Relaxed structures from a DFT study of Pd on Ir's site at the 1/2⟨110⟩ 60° dislocation in Ir (Fm-3m)

They can include metastable forms and reference structures, such as a clean host or a free molecule. Learned potentials proposed many of the starting structures, and made any amorphous part.

The defect in the dipole's cell (Ir629Pd), relaxed in PBEsol with the first 420 atoms held:
630
Lattice="41.2196 0 -0.6772 1.2199 26.5685 0.7014 0 0 8.1259" pbc="T T T"
Ir 24.336 1.26 -0.314
Ir 35.643 3.057 -0.193
Ir 30.854 3.17 -0.224
Ir 26.027 3.374 -0.24
Ir 32.51 5.323 -0.163
Ir 27.737 5.492 -0.171
Ir 22.82 5.698 -0.175
Ir 40.429 3.069 -0.131
Ir 37.247 5.254 -0.142
Ir 34.148 7.5 -0.118
Ir 38.822 7.468 -0.115
Ir 29.502 7.641 -0.119
Ir 24.94 7.872 -0.109
Ir 20.484 8.04 -0.073
Ir 26.536 10.019 -0.053
Ir 16.011 7.983 0.024
Ir 21.998 10.23 -0.01
Ir 23.564 12.403 0.025
Ir 17.475 10.246 0.074
Ir 19.005 12.484 0.07
Ir 15.953 14.682 0.139
Ir 20.551 14.695 0.09
Ir 22.118 16.889 0.12
Ir 12.946 10.178 0.213
Ir 14.444 12.432 0.158
Ir 11.351 14.57 0.23
Ir 23.715 19.074 0.159
Ir 11.497 7.925 0.259
Ir 9.859 12.287 0.304
Ir 23.893 25.694 0.313
Ir 8.376 9.992 0.387
Ir 5.27 12.09 0.448
Ir 6.76 14.384 0.36
Ir 2.274 7.549 0.544
Ir 6.922 7.704 0.468
Ir 3.773 9.811 0.503
Ir 2.463 0.949 0.604
Ir 3.997 3.19 0.607
Ir 0.762 5.301 0.563
Ir 5.506 5.436 0.586
Ir 7.292 1.122 0.678
Ir 8.803 3.365 0.669
Ir 10.305 5.602 0.677
Ir 12.145 1.304 0.775
Ir 17.028 1.386 0.948
Ir 13.699 3.519 0.879
Ir 21.9 1.357 1.022
Ir 18.641 3.585 1.041
Ir 26.766 1.15 1.052
Ir 33.252 3.097 1.143
Ir 28.447 3.265 1.122
Ir 23.597 3.489 1.104
Ir 15.245 5.711 1.092
Ir 38.034 3.048 1.187
Ir 34.88 5.274 1.2
Ir 39.614 5.263 1.228
Ir 30.131 5.398 1.186
Ir 25.317 5.599 1.183
Ir 20.22 5.746 1.175
Ir 36.484 7.469 1.239
Ir 41.159 7.496 1.235
Ir 31.819 7.558 1.235
Ir 27.206 7.746 1.238
Ir 18.258 8.008 1.315
Ir 22.705 7.995 1.259
Ir 24.265 10.141 1.319
Ir 19.733 10.259 1.379
Ir 25.842 12.299 1.363
Ir 21.284 12.469 1.398
Ir 22.851 14.649 1.43
Ir 5.482 23.209 1.39
Ir 6.988 25.452 1.382
Ir 13.752 7.978 1.495
Ir 15.216 10.219 1.49
Ir 16.726 12.467 1.462
Ir 13.652 14.636 1.533
Ir 18.251 14.704 1.465
Ir 15.171 16.891 1.512
Ir 19.802 16.921 1.481
Ir 12.038 19.034 1.535
Ir 16.707 19.131 1.51
Ir 21.382 19.122 1.511
Ir 8.789 21.141 1.481
Ir 13.537 21.285 1.504
Ir 18.272 21.353 1.531
Ir 10.291 23.387 1.456
Ir 15.081 23.522 1.514
Ir 11.82 25.629 1.454
Ir 12.154 12.372 1.579
Ir 9.054 14.484 1.645
Ir 10.546 16.768 1.584
Ir 7.398 18.868 1.626
Ir 23.007 21.306 1.554
Ir 24.653 23.467 1.613
Ir 19.867 23.557 1.579
Ir 16.652 25.742 1.564
Ir 21.483 25.749 1.647
Ir 9.222 7.81 1.74
Ir 10.664 10.097 1.656
Ir 7.565 12.187 1.735
Ir 5.95 16.577 1.71
Ir 26.309 25.604 1.682
Ir 6.079 9.893 1.807
Ir 4.466 14.286 1.794
Ir 0.049 0.886 1.904
Ir 1.602 3.119 1.934
Ir 3.131 5.362 1.928
Ir 4.603 7.618 1.871
Ir 1.461 9.747 1.895
Ir 2.972 12.011 1.86
Ir 4.875 1.031 1.997
Ir 6.399 3.274 1.99
Ir 7.892 5.521 1.958
Ir 9.719 1.218 2.072
Ir 11.224 3.461 2.081
Ir 14.583 1.353 2.225
Ir 19.468 1.397 2.347
Ir 16.165 3.555 2.34
Ir 12.782 5.647 2.277
Ir 24.336 1.26 2.395
Ir 21.138 3.581 2.435
Ir 35.643 3.057 2.515
Ir 30.854 3.17 2.485
Ir 26.027 3.374 2.469
Ir 32.51 5.323 2.546
Ir 27.737 5.492 2.538
Ir 17.706 5.741 2.507
Ir 22.82 5.698 2.534
Ir 40.429 3.069 2.577
Ir 37.247 5.254 2.567
Ir 34.148 7.5 2.59
Ir 38.822 7.468 2.594
Ir 29.502 7.641 2.589
Ir 24.94 7.872 2.6
Ir 20.484 8.04 2.636
Ir 16.011 7.983 2.732
Ir 26.536 10.019 2.656
Ir 21.998 10.23 2.698
Ir 23.564 12.403 2.733
Ir 4.559 25.355 2.693
Ir 17.475 10.246 2.783
Ir 19.005 12.484 2.778
Ir 15.953 14.682 2.848
Ir 20.551 14.695 2.799
Ir 17.486 16.921 2.847
Ir 22.118 16.889 2.828
Ir 6.395 21.055 2.807
Ir 11.166 21.22 2.848
Ir 7.888 23.301 2.78
Ir 12.688 23.464 2.837
Ir 9.407 25.544 2.772
Ir 12.946 10.178 2.922
Ir 14.444 12.432 2.867
Ir 11.351 14.57 2.938
Ir 12.857 16.839 2.896
Ir 9.711 18.96 2.923
Ir 14.371 19.093 2.871
Ir 19.045 19.142 2.863
Ir 23.715 19.074 2.867
Ir 15.905 21.333 2.87
Ir 20.639 21.343 2.898
Ir 17.475 23.554 2.904
Ir 14.233 25.7 2.857
Ir 11.497 7.925 2.968
Ir 9.859 12.287 3.013
Ir 8.244 16.68 2.993
Ir 22.258 23.529 2.953
Ir 23.893 25.694 3.022
Ir 19.07 25.762 2.969
Ir 8.376 9.992 3.096
Ir 6.76 14.384 3.069
Ir 5.106 18.754 3.079
Ir 6.922 7.704 3.177
Ir 3.773 9.811 3.212
Ir 5.27 12.09 3.156
Ir 2.463 0.949 3.312
Ir 3.997 3.19 3.316
Ir 0.762 5.301 3.272
Ir 5.506 5.436 3.295
Ir 2.274 7.549 3.253
Ir 7.292 1.122 3.386
Ir 8.803 3.365 3.377
Ir 10.305 5.602 3.386
Ir 12.145 1.304 3.484
Ir 13.699 3.519 3.587
Ir 17.028 1.386 3.657
Ir 21.9 1.357 3.731
Ir 18.641 3.585 3.749
Ir 26.766 1.15 3.761
Ir 28.447 3.265 3.831
Ir 23.597 3.489 3.813
Ir 15.245 5.711 3.801
Ir 38.034 3.048 3.895
Ir 33.252 3.097 3.852
Ir 34.88 5.274 3.908
Ir 39.614 5.263 3.937
Ir 30.131 5.398 3.894
Ir 25.317 5.599 3.892
Ir 20.22 5.746 3.883
Ir 36.484 7.469 3.947
Ir 41.159 7.496 3.944
Ir 31.819 7.558 3.943
Ir 27.206 7.746 3.947
Ir 18.258 8.008 4.023
Ir 22.705 7.995 3.968
Ir 24.265 10.141 4.028
Ir 19.733 10.259 4.088
Ir 25.842 12.299 4.071
Ir 21.284 12.469 4.106
Ir 22.851 14.649 4.139
Ir 5.482 23.209 4.098
Ir 6.988 25.452 4.091
Ir 13.752 7.978 4.203
Ir 15.216 10.219 4.199
Ir 16.726 12.467 4.17
Ir 13.652 14.636 4.241
Ir 18.251 14.704 4.174
Ir 15.171 16.891 4.221
Ir 19.802 16.921 4.19
Ir 12.038 19.034 4.244
Ir 16.707 19.132 4.218
Ir 21.382 19.122 4.219
Ir 8.789 21.141 4.19
Ir 13.537 21.285 4.213
Ir 18.272 21.353 4.239
Ir 10.291 23.387 4.164
Ir 15.081 23.522 4.222
Ir 11.82 25.629 4.163
Ir 12.154 12.372 4.288
Ir 10.546 16.768 4.292
Ir 7.398 18.868 4.335
Ir 23.007 21.306 4.263
Ir 24.653 23.467 4.322
Ir 19.867 23.557 4.287
Ir 16.652 25.742 4.273
Ir 9.222 7.81 4.449
Ir 10.664 10.097 4.365
Ir 7.565 12.187 4.444
Ir 9.054 14.484 4.353
Ir 5.95 16.577 4.419
Ir 26.309 25.604 4.39
Ir 21.483 25.749 4.355
Ir 6.079 9.893 4.516
Ir 4.466 14.286 4.503
Ir 0.049 0.886 4.613
Ir 1.602 3.119 4.642
Ir 3.131 5.362 4.637
Ir 4.603 7.618 4.579
Ir 1.461 9.747 4.604
Ir 2.972 12.011 4.569
Ir 4.875 1.031 4.705
Ir 6.399 3.274 4.699
Ir 7.892 5.521 4.667
Ir 9.719 1.218 4.78
Ir 11.224 3.461 4.79
Ir 14.583 1.353 4.933
Ir 16.165 3.555 5.048
Ir 12.782 5.647 4.985
Ir 24.336 1.26 5.103
Ir 19.468 1.397 5.056
Ir 21.138 3.581 5.144
Ir 35.643 3.057 5.224
Ir 30.854 3.17 5.194
Ir 26.027 3.374 5.178
Ir 27.737 5.492 5.246
Ir 17.706 5.741 5.216
Ir 22.82 5.698 5.243
Ir 40.429 3.069 5.286
Ir 32.51 5.323 5.254
Ir 37.247 5.254 5.275
Ir 34.148 7.5 5.299
Ir 38.822 7.468 5.302
Ir 29.502 7.641 5.298
Ir 24.94 7.872 5.308
Ir 20.484 8.04 5.344
Ir 16.011 7.983 5.441
Ir 26.536 10.019 5.365
Ir 21.998 10.23 5.407
Ir 23.564 12.403 5.442
Ir 4.559 25.355 5.402
Ir 17.475 10.246 5.492
Ir 19.005 12.484 5.487
Ir 20.551 14.695 5.508
Ir 22.118 16.889 5.537
Ir 6.395 21.055 5.516
Ir 7.888 23.301 5.489
Ir 12.688 23.464 5.546
Ir 9.407 25.544 5.481
Ir 12.946 10.178 5.63
Ir 14.444 12.432 5.576
Ir 11.351 14.57 5.647
Ir 15.953 14.682 5.556
Ir 12.857 16.839 5.605
Ir 17.486 16.921 5.556
Ir 9.711 18.96 5.631
Ir 14.371 19.093 5.58
Ir 19.045 19.142 5.572
Ir 23.715 19.074 5.576
Ir 11.166 21.22 5.557
Ir 15.905 21.333 5.579
Ir 20.639 21.343 5.607
Ir 17.475 23.554 5.613
Ir 14.233 25.7 5.565
Ir 11.497 7.925 5.676
Ir 9.859 12.287 5.722
Ir 8.244 16.68 5.702
Ir 22.258 23.529 5.662
Ir 23.893 25.694 5.73
Ir 19.07 25.762 5.678
Ir 8.376 9.992 5.804
Ir 6.76 14.384 5.778
Ir 5.106 18.754 5.788
Ir 6.922 7.704 5.885
Ir 3.773 9.811 5.921
Ir 5.27 12.09 5.865
Ir 2.463 0.949 6.021
Ir 3.997 3.19 6.024
Ir 0.762 5.301 5.981
Ir 5.506 5.436 6.003
Ir 2.274 7.549 5.961
Ir 7.292 1.122 6.095
Ir 8.803 3.365 6.086
Ir 10.305 5.602 6.094
Ir 12.145 1.304 6.192
Ir 13.699 3.519 6.296
Ir 17.028 1.386 6.366
Ir 21.9 1.357 6.439
Ir 26.766 1.15 6.47
Ir 28.447 3.265 6.539
Ir 23.597 3.489 6.521
Ir 18.641 3.585 6.458
Ir 15.245 5.711 6.509
Ir 38.034 3.048 6.604
Ir 33.252 3.097 6.561
Ir 34.88 5.274 6.617
Ir 39.614 5.263 6.645
Ir 30.131 5.398 6.603
Ir 25.317 5.599 6.6
Ir 20.22 5.746 6.592
Ir 36.484 7.469 6.656
Ir 41.159 7.496 6.652
Ir 31.819 7.558 6.652
Ir 27.206 7.746 6.655
Ir 18.258 8.008 6.732
Ir 22.705 7.995 6.677
Ir 24.265 10.141 6.737
Ir 19.733 10.259 6.796
Ir 25.842 12.299 6.78
Ir 21.284 12.469 6.815
Ir 22.851 14.649 6.848
Ir 5.482 23.209 6.807
Ir 6.988 25.452 6.799
Ir 13.752 7.978 6.912
Ir 15.216 10.219 6.908
Ir 16.726 12.467 6.879
Ir 18.251 14.704 6.882
Ir 15.171 16.891 6.929
Ir 19.802 16.921 6.899
Ir 16.707 19.132 6.927
Ir 21.382 19.122 6.928
Ir 8.789 21.141 6.899
Ir 13.537 21.285 6.922
Ir 18.272 21.353 6.948
Ir 10.291 23.387 6.873
Ir 15.081 23.522 6.931
Ir 11.82 25.629 6.871
Ir 12.154 12.372 6.997
Ir 13.652 14.636 6.95
Ir 10.546 16.768 7.001
Ir 7.398 18.868 7.043
Ir 12.038 19.034 6.952
Ir 23.007 21.306 6.971
Ir 24.653 23.467 7.03
Ir 19.867 23.557 6.996
Ir 16.652 25.742 6.982
Ir 10.664 10.097 7.074
Ir 9.054 14.484 7.062
Ir 5.95 16.577 7.128
Ir 26.309 25.604 7.099
Ir 21.483 25.749 7.064
Ir 9.222 7.81 7.158
Ir 6.079 9.893 7.224
Ir 7.565 12.187 7.153
Ir 4.466 14.286 7.211
Ir 0.049 0.886 7.322
Ir 3.131 5.362 7.346
Ir 4.603 7.618 7.288
Ir 1.461 9.747 7.313
Ir 2.972 12.011 7.277
Ir 4.875 1.031 7.414
Ir 1.602 3.119 7.351
Ir 6.399 3.274 7.407
Ir 7.892 5.521 7.376
Ir 9.719 1.218 7.489
Ir 11.224 3.461 7.498
Ir 14.583 1.353 7.642
Ir 12.782 5.647 7.694
Ir 19.468 1.397 7.765
Ir 16.165 3.555 7.757
Ir 21.138 3.581 7.852
Ir 17.706 5.741 7.925
Ir 4.559 25.355 8.11
Ir 6.395 21.055 8.225
Ir 7.888 23.301 8.198
Ir 9.407 25.544 8.19
Ir 12.857 16.839 8.313
Ir 17.486 16.921 8.265
Ir 9.711 18.96 8.34
Ir 14.371 19.093 8.289
Ir 19.045 19.142 8.28
Ir 11.166 21.22 8.266
Ir 15.905 21.333 8.287
Ir 20.639 21.343 8.316
Ir 12.688 23.464 8.254
Ir 17.475 23.554 8.321
Ir 14.233 25.7 8.274
Ir 8.244 16.68 8.411
Ir 22.258 23.529 8.371
Ir 19.07 25.762 8.387
Ir 5.106 18.754 8.497
Ir 34.02 0.875 -0.261
Ir 29.189 1.041 -0.292
Ir 38.849 0.855 -0.191
Ir 35.735 9.694 -0.085
Ir 40.366 9.701 -0.111
Ir 31.113 9.809 -0.072
Ir 37.292 11.901 -0.064
Ir 38.823 14.131 -0.053
Ir 40.339 16.377 -0.074
Ir 41.803 18.627 -0.055
Ir 32.692 11.979 -0.034
Ir 28.118 12.182 -0.007
Ir 34.265 14.154 0.001
Ir 29.709 14.35 0.035
Ir 35.822 16.34 0.016
Ir 25.146 14.57 0.064
Ir 31.289 16.508 0.081
Ir 26.728 16.741 0.107
Ir 32.871 18.641 0.132
Ir 37.307 18.577 0.084
Ir 28.342 18.903 0.158
Ir 35.199 20.905 0.219
Ir 30.181 21.047 0.211
Ir 25.383 21.24 0.206
Ir 40.236 20.882 0.269
Ir 36.835 23.023 0.341
Ir 31.899 23.157 0.288
Ir 27.057 23.379 0.269
Ir 28.732 25.496 0.338
Ir 3.663 16.476 0.445
Ir 38.462 25.214 0.427
Ir 33.593 25.286 0.365
Ir 2.171 14.211 0.516
Ir 41.778 23.072 0.464
Ir 0.671 11.952 0.553
Ir 36.433 0.847 1.12
Ir 31.608 0.943 1.075
Ir 33.42 9.736 1.276
Ir 38.051 9.682 1.259
Ir 28.817 9.903 1.289
Ir 34.991 11.924 1.308
Ir 39.59 11.913 1.265
Ir 30.403 12.078 1.335
Ir 36.544 14.122 1.333
Ir 41.104 14.159 1.254
Ir 38.072 16.36 1.338
Ir 3.971 20.985 1.344
Ir 2.131 25.277 1.272
Ir 31.987 14.234 1.374
Ir 27.431 14.467 1.405
Ir 33.551 16.372 1.408
Ir 39.54 18.624 1.4
Ir 29.016 16.632 1.451
Ir 24.428 16.828 1.468
Pd 35.091 18.609 1.481
Ir 30.628 18.785 1.505
Ir 26.038 19 1.513
Ir 37.743 20.85 1.581
Ir 32.664 20.927 1.566
Ir 27.772 21.151 1.564
Ir 29.473 23.272 1.631
Ir 39.311 23.036 1.737
Ir 34.342 23.056 1.658
Ir 36.026 25.223 1.745
Ir 31.16 25.385 1.703
Ir 40.906 25.24 1.844
Ir 1.384 16.41 1.886
Ir 2.838 18.653 1.852
Ir 34.02 0.876 2.448
Ir 29.19 1.04 2.416
Ir 1.476 20.936 2.422
Ir 38.85 0.855 2.518
Ir 35.735 9.693 2.623
Ir 40.367 9.702 2.598
Ir 31.113 9.809 2.636
Ir 37.292 11.9 2.644
Ir 40.338 16.376 2.632
Ir 32.691 11.978 2.677
Ir 28.118 12.182 2.701
Ir 38.824 14.131 2.653
Ir 34.265 14.153 2.712
Ir 29.709 14.35 2.744
Ir 35.817 16.344 2.739
Ir 41.803 18.626 2.652
Ir 3.046 23.114 2.666
Ir 25.146 14.57 2.772
Ir 31.291 16.511 2.789
Ir 26.728 16.741 2.816
Ir 37.308 18.579 2.807
Ir 32.864 18.647 2.86
Ir 28.342 18.902 2.865
Ir 30.181 21.047 2.92
Ir 25.383 21.24 2.915
Ir 35.221 20.908 2.953
Ir 40.237 20.883 2.98
Ir 31.899 23.157 2.994
Ir 27.057 23.379 2.977
Ir 28.732 25.497 3.047
Ir 36.842 23.026 3.05
Ir 38.465 25.216 3.135
Ir 33.594 25.286 3.074
Ir 2.172 14.211 3.225
Ir 3.664 16.476 3.154
Ir 41.779 23.073 3.173
Ir 0.671 11.952 3.262
Ir 36.432 0.847 3.829
Ir 31.606 0.946 3.783
Ir 33.421 9.736 3.984
Ir 38.051 9.682 3.968
Ir 28.818 9.905 3.998
Ir 34.992 11.92 4.016
Ir 39.59 11.913 3.973
Ir 30.401 12.073 4.043
Ir 36.544 14.128 4.038
Ir 41.103 14.161 3.962
Ir 38.082 16.352 4.046
Ir 2.132 25.277 3.981
Ir 31.986 14.238 4.083
Ir 27.431 14.466 4.113
Ir 33.56 16.408 4.114
Ir 39.545 18.614 4.098
Ir 3.971 20.985 4.052
Ir 29.014 16.631 4.159
Ir 24.428 16.828 4.177
Ir 35.084 18.589 4.223
Ir 30.623 18.78 4.208
Ir 26.038 19 4.222
Ir 32.649 20.942 4.276
Ir 37.76 20.859 4.291
Ir 27.77 21.151 4.273
Ir 29.473 23.272 4.34
Ir 39.316 23.039 4.447
Ir 34.343 23.058 4.365
Ir 31.16 25.386 4.412
Ir 36.027 25.222 4.454
Ir 1.384 16.411 4.595
Ir 2.839 18.652 4.559
Ir 40.908 25.24 4.553
Ir 29.19 1.039 5.125
Ir 1.476 20.935 5.13
Ir 34.019 0.875 5.156
Ir 38.849 0.855 5.226
Ir 35.736 9.692 5.332
Ir 40.366 9.703 5.307
Ir 31.113 9.809 5.344
Ir 40.341 16.377 5.342
Ir 37.289 11.91 5.353
Ir 32.693 11.983 5.384
Ir 28.118 12.182 5.41
Ir 38.825 14.13 5.363
Ir 34.265 14.154 5.419
Ir 35.823 16.349 5.441
Ir 41.797 18.628 5.365
Ir 3.045 23.114 5.374
Ir 29.709 14.35 5.453
Ir 25.146 14.57 5.481
Ir 31.289 16.506 5.497
Ir 26.728 16.742 5.525
Ir 37.318 18.577 5.505
Ir 32.855 18.651 5.56
Ir 28.351 18.903 5.575
Ir 30.181 21.045 5.628
Ir 25.384 21.24 5.624
Ir 35.216 20.888 5.651
Ir 40.235 20.881 5.686
Ir 31.899 23.158 5.704
Ir 27.057 23.379 5.686
Ir 36.837 23.023 5.758
Ir 38.464 25.216 5.844
Ir 33.595 25.283 5.782
Ir 28.732 25.497 5.756
Ir 2.171 14.211 5.933
Ir 3.663 16.477 5.863
Ir 41.778 23.072 5.881
Ir 0.67 11.952 5.97
Ir 36.433 0.847 6.537
Ir 31.607 0.945 6.493
Ir 33.421 9.737 6.693
Ir 38.051 9.682 6.676
Ir 28.818 9.905 6.706
Ir 34.991 11.921 6.725
Ir 39.59 11.913 6.682
Ir 41.103 14.16 6.672
Ir 2.131 25.277 6.689
Ir 30.4 12.072 6.751
Ir 36.545 14.124 6.751
Ir 31.986 14.237 6.791
Ir 27.431 14.467 6.823
Ir 33.558 16.404 6.834
Ir 38.084 16.353 6.754
Ir 39.542 18.621 6.823
Ir 3.97 20.985 6.76
Ir 29.014 16.631 6.868
Ir 24.428 16.828 6.885
Ir 35.091 18.566 6.855
Ir 30.624 18.783 6.932
Ir 26.037 19 6.931
Ir 32.655 20.942 6.986
Ir 37.756 20.86 7.003
Ir 27.772 21.151 6.982
Ir 29.474 23.272 7.048
Ir 34.345 23.062 7.076
Ir 31.161 25.385 7.121
Ir 39.315 23.039 7.155
Ir 36.027 25.223 7.162
Ir 1.384 16.411 7.303
Ir 2.839 18.653 7.269
Ir 40.907 25.24 7.262
Ir 1.478 20.936 7.84
Ir 3.046 23.115 8.083
